Relaxed structures from a DFT study of Cr on Hf's site in HfO2 (P21/c)

They can include metastable forms and reference structures, such as a clean host or a free molecule. Learned potentials proposed many of the starting structures, and made any amorphous part.

A periodic cell (CrHf47O96, net moment 2 μB), relaxed in r2SCAN:
144
Lattice="-4.2421 10.3633 -5.2226 4.2421 10.3633 5.2226 11.0983 -5.1817 -5.2226" pbc="T T T"
Hf 7.691 7.515 -8.937
O 6.047 6.576 -8.104
O 6.688 4.028 -7.709
O 6.675 9.117 -7.719
O 8.486 1.74 -7.014
O 8.365 6.758 -6.952
O 3.373 6.907 -7.024
Hf 5.158 2.878 -6.751
Hf 5.131 7.942 -6.766
Hf -0.02 7.988 -6.747
Hf 7.307 0.229 -6.305
Hf 2.205 5.404 -6.307
Hf 2.216 10.57 -6.309
Hf 7.303 10.578 -6.311
Cr 7.496 5.384 -6.106
O 9.032 -0.857 -6.039
O 3.923 4.313 -6.021
O 8.931 4.305 -5.988
O -1.194 9.491 -6.028
O 3.927 9.486 -6.029
O 9.005 9.458 -6.01
O 10.871 -3.861 -5.389
O 5.858 6.442 -5.397
O 10.862 1.328 -5.338
O 5.746 1.367 -5.331
O 0.63 6.514 -5.327
O 10.838 6.495 -5.335
O 0.63 11.695 -5.333
O 5.746 11.691 -5.334
O 10.839 11.696 -5.336
O 6.306 3.881 -5.114
O 1.12 9.025 -5.105
O 6.225 9.004 -5.113
O 8.061 0.885 -4.419
O 2.969 6.07 -4.425
O 8.105 6.06 -4.43
O -2.177 11.231 -4.417
O 2.939 11.229 -4.405
O 8.055 11.227 -4.411
Hf 4.698 4.97 -4.161
Hf 9.765 -0.222 -4.129
Hf 9.81 4.958 -4.091
Hf 4.662 10.142 -4.141
Hf -0.455 10.15 -4.138
Hf 9.776 10.155 -4.125
Hf 9.791 15.359 -4.114
Hf 6.885 2.384 -3.701
Hf 11.991 2.362 -3.696
Hf 1.772 7.555 -3.699
Hf 6.883 7.558 -3.721
Hf 11.992 7.557 -3.695
Hf 1.758 12.733 -3.695
Hf 6.9 12.743 -3.683
Hf 11.977 12.781 -3.687
O 8.56 -1.679 -3.408
O 3.496 3.475 -3.42
O 8.61 3.467 -3.407
O 3.481 8.646 -3.41
O 8.601 8.639 -3.418
O -1.625 8.651 -3.4
O -1.672 13.782 -3.357
O 3.472 13.828 -3.415
O 8.614 13.838 -3.418
O 5.312 6.453 -2.753
O 5.312 1.261 -2.725
O 10.415 1.261 -2.725
O 10.422 6.438 -2.716
O 0.177 6.454 -2.716
O 0.17 11.614 -2.713
O 5.312 11.628 -2.727
O 10.427 11.644 -2.722
O 5.299 16.804 -2.718
O 5.784 -1.253 -2.495
O 0.681 3.938 -2.503
O 5.803 3.933 -2.497
O 10.925 3.921 -2.49
O 0.685 9.106 -2.492
O 5.806 9.11 -2.506
O 10.907 9.118 -2.497
O 0.649 14.268 -2.475
O 5.795 14.294 -2.495
O 2.514 1.721 -1.816
O 7.622 1.726 -1.797
O 12.731 1.711 -1.803
O 2.508 6.891 -1.8
O 7.626 6.89 -1.823
O 12.728 6.915 -1.801
O 2.497 12.087 -1.798
O 7.643 12.104 -1.801
O 2.497 17.267 -1.804
Hf -0.888 2.813 -1.533
Hf 4.232 2.805 -1.528
Hf 9.34 2.805 -1.51
Hf -0.888 7.967 -1.534
Hf 4.233 7.99 -1.525
Hf 9.334 7.996 -1.518
Hf -0.918 13.151 -1.496
Hf 4.225 13.177 -1.524
Hf 1.334 0.216 -1.106
Hf 1.331 5.391 -1.082
Hf 6.442 5.401 -1.087
Hf 11.563 5.402 -1.07
Hf 1.33 10.579 -1.092
Hf 6.457 10.603 -1.103
Hf 1.317 15.769 -1.084
O 3.032 4.283 -0.778
O 8.159 4.312 -0.802
O 13.276 4.318 -0.812
O 3.041 9.489 -0.809
O 8.162 9.498 -0.81
O 3.038 14.682 -0.806
O 4.861 6.504 -0.119
O 9.969 6.525 -0.11
O 4.87 11.7 -0.124
O 0.232 3.828 0.114
O 5.354 3.845 0.126
O 10.473 3.847 0.119
O 0.2 9.022 0.1
O 5.359 9.026 0.105
O 10.472 9.044 0.114
O 0.231 14.196 0.111
O 5.355 14.218 0.112
O 0.252 19.394 0.104
O 2.059 6.025 0.825
O 12.272 6.048 0.808
O 7.183 6.055 0.804
O 2.054 11.22 0.813
O 7.182 11.238 0.803
O 2.054 16.43 0.814
Hf 3.767 4.929 1.112
Hf 8.904 4.967 1.091
Hf 3.793 10.146 1.081
Hf 8.901 10.155 1.09
Hf 3.776 15.34 1.083
Hf 5.999 7.551 1.518
Hf 11.117 7.564 1.529
Hf 6.016 12.748 1.514
O 2.608 8.634 1.794
O 7.718 8.646 1.802
O 2.609 13.823 1.793
O 4.431 6.424 2.495
O 4.441 11.627 2.474
O 4.917 9.106 2.716
Hf 3.346 7.997 3.703

A periodic cell (CrHf47O96, charge -1, net moment 3 μB), relaxed in r2SCAN:
144
Lattice="-4.2421 10.3633 -5.2226 4.2421 10.3633 5.2226 11.0983 -5.1817 -5.2226" pbc="T T T"
Hf 7.715 7.498 -8.89
O 6.036 6.567 -8.09
O 6.674 4.004 -7.715
O 6.666 9.128 -7.718
O 8.484 1.735 -7.02
O 8.414 6.834 -6.994
O 3.359 6.917 -7.018
Hf 5.146 2.866 -6.755
Hf 5.133 7.942 -6.756
Hf -0.024 7.985 -6.748
Hf 7.311 0.229 -6.309
Hf 2.202 5.405 -6.307
Hf 2.213 10.57 -6.306
Hf 7.304 10.581 -6.311
Cr 7.414 5.312 -6.094
O 9.032 -0.861 -6.038
O 3.92 4.317 -6.028
O 9.049 4.309 -6.012
O -1.188 9.495 -6.039
O 3.926 9.489 -6.027
O 9.024 9.498 -6.027
O 10.869 -3.865 -5.378
O 5.771 6.486 -5.358
O 10.857 1.336 -5.333
O 5.742 1.354 -5.335
O 0.624 6.516 -5.333
O 10.857 6.505 -5.329
O 0.63 11.698 -5.336
O 5.741 11.697 -5.333
O 10.842 11.703 -5.334
O 6.286 3.859 -5.111
O 1.119 9.023 -5.106
O 6.237 9.022 -5.113
O 8.058 0.879 -4.418
O 8.067 6.032 -4.407
O 2.947 6.052 -4.412
O -2.171 11.222 -4.428
O 2.936 11.226 -4.402
O 8.05 11.228 -4.405
Hf 4.693 4.981 -4.162
Hf 9.772 -0.226 -4.127
Hf 9.789 4.953 -4.132
Hf -0.455 10.145 -4.135
Hf 4.661 10.14 -4.141
Hf 9.776 10.151 -4.132
Hf 9.788 15.36 -4.112
Hf 6.884 2.377 -3.702
Hf 11.992 2.369 -3.696
Hf 6.879 7.543 -3.733
Hf 1.763 7.551 -3.694
Hf 11.988 7.558 -3.701
Hf 1.753 12.738 -3.692
Hf 6.893 12.742 -3.688
Hf 11.98 12.774 -3.688
O 8.557 -1.681 -3.414
O 3.498 3.465 -3.428
O 8.607 3.454 -3.408
O -1.614 8.63 -3.426
O 3.483 8.636 -3.416
O 8.604 8.629 -3.434
O -1.656 13.798 -3.396
O 3.479 13.824 -3.421
O 8.603 13.836 -3.423
O 5.31 1.258 -2.727
O 10.415 1.264 -2.723
O 0.191 6.434 -2.722
O 5.305 6.447 -2.734
O 10.421 6.441 -2.723
O 0.185 11.61 -2.721
O 5.309 11.626 -2.727
O 10.42 11.638 -2.723
O 5.295 16.802 -2.723
O 5.781 -1.253 -2.495
O 0.685 3.926 -2.497
O 5.803 3.934 -2.5
O 10.918 3.924 -2.494
O 0.69 9.105 -2.494
O 5.801 9.112 -2.506
O 10.907 9.117 -2.496
O 0.66 14.271 -2.49
O 5.795 14.295 -2.496
O 2.514 1.725 -1.815
O 7.618 1.726 -1.794
O 12.727 1.729 -1.794
O 2.504 6.901 -1.791
O 7.615 6.905 -1.813
O 12.728 6.915 -1.798
O 2.503 12.089 -1.798
O 7.633 12.105 -1.8
O 2.493 17.264 -1.801
Hf -0.884 2.81 -1.521
Hf 4.231 2.81 -1.531
Hf 9.34 2.808 -1.518
Hf -0.897 7.999 -1.518
Hf 4.232 7.991 -1.525
Hf 9.334 7.99 -1.528
Hf -0.973 13.119 -1.517
Hf 4.223 13.177 -1.525
Hf 1.334 0.219 -1.102
Hf 1.323 5.392 -1.079
Hf 6.44 5.404 -1.09
Hf 11.557 5.403 -1.082
Hf 1.327 10.58 -1.089
Hf 6.453 10.597 -1.103
Hf 1.305 15.752 -1.085
O 3.042 4.301 -0.797
O 8.159 4.317 -0.808
O 13.276 4.324 -0.815
O 3.054 9.501 -0.815
O 8.165 9.503 -0.819
O 3.039 14.682 -0.811
O 4.864 6.511 -0.113
O 9.966 6.522 -0.117
O 4.874 11.702 -0.123
O 0.234 3.831 0.119
O 5.359 3.846 0.117
O 10.471 3.848 0.116
O 0.264 9.024 0.117
O 5.365 9.027 0.107
O 10.469 9.037 0.112
O 0.233 14.204 0.119
O 5.353 14.216 0.113
O 0.252 19.395 0.105
O 2.061 6.03 0.825
O 7.179 6.049 0.808
O 12.265 6.044 0.808
O 2.07 11.23 0.813
O 7.18 11.23 0.806
O 2.05 16.417 0.815
Hf 3.775 4.937 1.107
Hf 8.904 4.967 1.088
Hf 3.795 10.147 1.082
Hf 8.902 10.152 1.086
Hf 3.774 15.337 1.088
Hf 5.998 7.549 1.523
Hf 11.119 7.564 1.528
Hf 6.016 12.748 1.515
O 2.62 8.633 1.795
O 7.721 8.637 1.794
O 2.613 13.82 1.798
O 4.426 6.428 2.499
O 4.442 11.624 2.479
O 4.925 9.105 2.718
Hf 3.348 8 3.706

A periodic cell (CrHf47O96, charge -2, net moment 4 μB), relaxed in r2SCAN:
144
Lattice="-4.2421 10.3633 -5.2226 4.2421 10.3633 5.2226 11.0983 -5.1817 -5.2226" pbc="T T T"
Hf 7.761 7.556 -8.892
O 6.154 6.44 -7.957
O 6.624 3.834 -7.779
O 6.671 9.115 -7.723
O 8.481 1.723 -7.019
O 3.354 6.918 -7.011
O 8.492 7.03 -7.001
Hf 5.108 2.827 -6.724
Cr 7.507 5.346 -6.748
Hf 5.136 7.934 -6.712
Hf -0.015 7.989 -6.747
Hf 7.31 0.207 -6.318
Hf 2.195 5.401 -6.301
Hf 2.215 10.573 -6.308
Hf 7.311 10.584 -6.313
O 9.088 4.348 -6.074
O 9.071 9.563 -6.056
O 9.042 -0.872 -6.037
O 3.892 4.322 -6.046
O -1.183 9.511 -6.047
O 3.935 9.489 -6.035
O 5.733 1.277 -5.351
O 10.86 -3.849 -5.337
O 10.844 1.337 -5.33
O 0.603 6.518 -5.337
O 10.863 6.531 -5.331
O 0.633 11.698 -5.337
O 5.734 11.704 -5.337
O 10.856 11.717 -5.33
O 5.573 6.609 -5.216
O 6.129 3.741 -5.07
O 1.122 9.019 -5.114
O 6.271 9.058 -5.117
O 8.039 0.841 -4.407
O 2.893 6.009 -4.389
O -2.166 11.225 -4.407
O 2.933 11.209 -4.398
O 8.049 11.239 -4.408
O 8.038 6.056 -4.286
Hf 4.713 4.983 -4.173
Hf 9.677 4.989 -4.179
Hf 9.767 -0.23 -4.125
Hf -0.449 10.141 -4.136
Hf 4.67 10.132 -4.142
Hf 9.765 10.142 -4.129
Hf 9.775 15.321 -4.122
Hf 6.858 2.37 -3.715
Hf 11.973 2.393 -3.703
Hf 1.765 7.541 -3.698
Hf 6.861 7.516 -3.727
Hf 11.98 7.548 -3.696
Hf 1.758 12.733 -3.701
Hf 6.874 12.739 -3.694
Hf 11.973 12.738 -3.696
O -1.605 13.826 -3.451
O 8.603 -1.742 -3.428
O 8.602 3.414 -3.442
O 3.485 3.456 -3.417
O -1.62 8.617 -3.447
O 3.487 8.623 -3.427
O 8.598 8.647 -3.424
O 3.49 13.801 -3.439
O 8.561 13.839 -3.418
O 5.297 1.253 -2.726
O 10.414 1.254 -2.723
O 0.194 6.425 -2.723
O 5.294 6.423 -2.669
O 10.423 6.441 -2.718
O 0.19 11.618 -2.725
O 5.295 11.621 -2.727
O 10.411 11.59 -2.722
O 5.293 16.802 -2.725
O 5.797 -1.253 -2.501
O 0.684 3.922 -2.491
O 5.81 3.926 -2.484
O 10.901 3.925 -2.499
O 0.686 9.11 -2.508
O 5.782 9.119 -2.498
O 10.921 9.094 -2.496
O 0.701 14.302 -2.506
O 5.78 14.293 -2.497
O 2.5 1.738 -1.788
O 7.608 1.73 -1.78
O 12.718 1.755 -1.794
O 2.49 6.925 -1.782
O 12.736 6.9 -1.797
O 2.492 12.096 -1.794
O 7.605 12.093 -1.793
O 2.491 17.285 -1.785
O 7.582 6.95 -1.746
Hf -0.883 2.802 -1.518
Hf 4.229 2.822 -1.532
Hf 9.334 2.809 -1.532
Hf -0.897 8.006 -1.517
Hf 4.23 7.989 -1.524
Hf 9.326 7.981 -1.531
Hf -0.898 13.178 -1.525
Hf 4.219 13.165 -1.526
Hf 1.327 0.222 -1.086
Hf 1.321 5.404 -1.08
Hf 6.436 5.405 -1.085
Hf 11.543 5.395 -1.097
Hf 1.313 10.573 -1.08
Hf 6.443 10.582 -1.094
Hf 1.321 15.762 -1.08
O 3.056 4.338 -0.818
O 8.171 4.334 -0.826
O 13.277 4.323 -0.813
O 3.058 9.514 -0.82
O 8.165 9.507 -0.814
O 3.051 14.687 -0.823
O 4.863 6.526 -0.091
O 9.973 6.505 -0.113
O 4.871 11.697 -0.117
O 0.252 3.848 0.118
O 5.359 3.848 0.114
O 10.47 3.846 0.112
O 0.275 9.026 0.103
O 5.364 9.026 0.113
O 10.472 9.005 0.109
O 0.253 14.219 0.123
O 5.347 14.201 0.114
O 0.257 19.401 0.097
O 7.164 6.025 0.839
O 12.284 6.039 0.812
O 2.059 6.051 0.822
O 2.072 11.228 0.814
O 7.174 11.216 0.822
O 2.058 16.386 0.822
Hf 3.791 4.976 1.089
Hf 8.902 4.965 1.088
Hf 8.909 10.143 1.081
Hf 3.793 10.151 1.082
Hf 3.784 15.324 1.092
Hf 6.003 7.556 1.529
Hf 11.13 7.551 1.528
Hf 6.022 12.747 1.528
O 2.62 8.638 1.792
O 7.731 8.623 1.791
O 2.62 13.806 1.798
O 4.426 6.444 2.509
O 4.439 11.618 2.498
O 4.93 9.112 2.719
Hf 3.349 7.997 3.698
